Relaxed structures: P6/mmm YSi2(10-10) on Fm-3m SnF3(100)

5 cells of YSi2(10-10) on 2 of SnF3(100), with [2-423] along [001]; the film is strained by −2.3% and −4.5% in the plane and +4.8% along its normal. The learned potential PET-MAD placed the film on the substrate, for up to three pairs of terminations. DFT then relaxed up to 6 Å on each side of the interface, with the rest of the substrate held and the rest of the film rigid, and the same atoms of each slab alone.

The interface (60 F, 40 Si, 20 Sn and 20 Y atoms), relaxed in r2SCAN+rVV10:
140
Lattice="6.1395 6.1395 0 -6.1395 6.1395 0 0 0 50.4" pbc="T T F"
F -0.054 0.199 7.62
F -0.054 6.338 7.62
F 1.417 4.397 9.24
F 1.417 10.536 9.24
F -1.433 4.386 9.276
Sn -3.058 8.767 9.302
Sn 3.082 8.767 9.302
F -1.433 10.525 9.276
Sn -0.009 5.793 9.449
Sn -0.009 11.933 9.449
F -4.74 7.168 9.911
F -1.421 7.159 9.949
F 1.4 7.168 9.911
F 4.718 7.159 9.949
F 0.011 5.295 11.371
F -3.071 9.187 11.445
F 3.069 9.187 11.445
F 0.011 11.434 11.371
Sn 0 0 13.475
F -1.668 1.667 13.475
F 1.668 1.667 13.475
Sn -3.07 3.07 13.475
Sn 3.07 3.07 13.475
F -4.472 4.472 13.475
F -1.667 4.472 13.475
F 1.667 4.472 13.475
F 4.472 4.472 13.475
Sn 0 6.14 13.475
F -1.667 7.807 13.475
F 1.667 7.807 13.475
F -3.07 3.07 15.458
F 3.07 3.07 15.458
F 0 0 15.833
F 0 6.14 15.833
Sn 0 0 17.816
F -1.402 1.402 17.816
F 1.402 1.402 17.816
Sn -3.07 3.07 17.816
Sn 3.07 3.07 17.816
F -4.737 4.737 17.816
F -1.402 4.737 17.816
F 1.402 4.737 17.816
F 4.737 4.737 17.816
Sn 0 6.14 17.816
F -1.402 7.542 17.816
F 1.402 7.542 17.816
F 0 0 19.799
F 0 6.14 19.799
F -3.07 3.07 20.174
F 3.07 3.07 20.174
Sn 0 0 22.157
F -1.667 1.667 22.157
F 1.667 1.667 22.157
Sn -3.07 3.07 22.157
Sn 3.07 3.07 22.157
F -4.472 4.472 22.157
F -1.667 4.472 22.157
F 1.667 4.472 22.157
F 4.472 4.472 22.157
Sn 0 6.14 22.157
F -1.667 7.807 22.157
F 1.667 7.807 22.157
F 3.018 3.146 24.156
F 3.128 9.147 24.153
F 0.061 0.34 24.439
F 0.009 5.884 24.451
F -1.589 7.745 25.749
F -4.482 4.62 25.755
F 1.181 7.942 25.942
F -1.117 10.566 25.93
Sn -0.139 6.464 26.325
Sn 0.206 12.045 26.314
Sn -2.938 9.323 26.443
Sn 3.002 9.17 26.452
F -4.567 7.274 26.639
F -1.505 5.101 26.663
F 1.365 5.332 26.811
F 4.842 7.038 26.799
F -0.449 7.367 28.065
F 0.512 11.168 28.066
Si 2.149 8.606 29.435
Si -2.078 9.937 29.446
Si -0.659 1.406 29.695
Si 0.727 4.86 29.698
Si -3.037 6.204 29.683
Y -0.528 7.414 30.332
Y 0.594 11.131 30.333
Y 1.84 2.481 30.895
Y -1.772 3.786 30.892
Y 3.103 6.202 30.858
Si 1.782 8.733 31.689
Si -1.714 9.813 31.7
Si -0.571 1.235 31.975
Si 0.637 5.034 31.978
Si -3.037 6.203 31.961
Si 0.033 3.134 33.223
Si -3.712 4.318 33.17
Si 4.943 5.465 33.161
Si 1.264 6.947 33.16
Si -2.362 8.085 33.173
Y 2.482 4.372 34.43
Y -1.19 5.61 34.426
Y -4.883 6.795 34.425
Y 3.725 8.035 34.431
Y 0.033 9.273 34.449
Si 0.033 3.132 35.563
Si -3.651 4.36 35.563
Si 4.945 5.588 35.563
Si 1.261 6.816 35.563
Si -2.423 8.044 35.563
Si -0.581 1.29 36.862
Si 0.647 4.974 36.862
Si -3.037 6.202 36.862
Si 1.874 8.657 36.862
Si -1.809 9.885 36.862
Y 1.874 2.518 37.979
Y -1.809 3.746 37.979
Y 3.102 6.202 37.979
Y -0.582 7.429 37.979
Y 0.646 11.113 37.979
Si -0.58 1.287 39.203
Si 0.648 4.97 39.203
Si -3.036 6.198 39.203
Si 1.876 8.654 39.203
Si -1.808 9.882 39.203
Si 0.029 3.129 40.495
Si -3.655 4.357 40.495
Si 4.94 5.585 40.495
Si 1.257 6.813 40.495
Si -2.427 8.041 40.495
Y 2.487 4.355 41.664
Y -1.197 5.583 41.664
Y -4.88 6.811 41.664
Y 3.715 8.039 41.664
Y 0.031 9.267 41.664
Si 0.029 3.123 42.79
Si -3.655 4.351 42.79
Si 4.941 5.579 42.79
Si 1.257 6.807 42.79
Si -2.427 8.035 42.79

The strained slab of P6/mmm YSi2(10-10) alone (40 Si and 20 Y atoms), relaxed in r2SCAN+rVV10:
60
Lattice="6.1395 6.1395 0 -6.1395 6.1395 0 0 0 26.88" pbc="T T F"
Si -0.579 1.295 6.87
Si 0.649 4.979 6.87
Si -3.034 6.206 6.87
Si 1.878 8.662 6.869
Si -1.807 9.89 6.87
Y 1.877 2.524 8.013
Y -1.807 3.752 8.013
Y 3.105 6.207 8.014
Y -0.579 7.436 8.013
Y 0.649 11.119 8.013
Si -0.58 1.297 9.148
Si 0.648 4.981 9.148
Si -3.036 6.209 9.148
Si 1.876 8.665 9.147
Si -1.808 9.893 9.147
Si 0.039 3.138 10.438
Si -3.645 4.366 10.438
Si 4.95 5.594 10.438
Si 1.266 6.822 10.438
Si -2.417 8.05 10.438
Y 2.495 4.367 11.645
Y -1.188 5.595 11.645
Y -4.872 6.823 11.645
Y 3.724 8.051 11.645
Y 0.04 9.278 11.645
Si 0.04 3.139 12.791
Si -3.644 4.367 12.791
Si 4.951 5.595 12.791
Si 1.268 6.823 12.791
Si -2.416 8.051 12.791
Si -0.575 1.297 14.089
Si 0.653 4.981 14.089
Si -3.03 6.208 14.089
Si 1.881 8.664 14.089
Si -1.802 9.892 14.089
Y 1.881 2.525 15.206
Y -1.803 3.753 15.206
Y 3.109 6.208 15.206
Y -0.575 7.436 15.206
Y 0.653 11.12 15.206
Si -0.573 1.294 16.43
Si 0.655 4.977 16.43
Si -3.029 6.205 16.43
Si 1.883 8.661 16.43
Si -1.801 9.889 16.43
Si 0.036 3.136 17.722
Si -3.648 4.364 17.722
Si 4.947 5.592 17.722
Si 1.263 6.82 17.722
Si -2.42 8.048 17.722
Y 2.494 4.362 18.891
Y -1.19 5.59 18.891
Y -4.874 6.818 18.891
Y 3.722 8.046 18.891
Y 0.038 9.274 18.891
Si 0.036 3.13 20.017
Si -3.648 4.358 20.017
Si 4.948 5.586 20.017
Si 1.264 6.814 20.017
Si -2.42 8.042 20.017
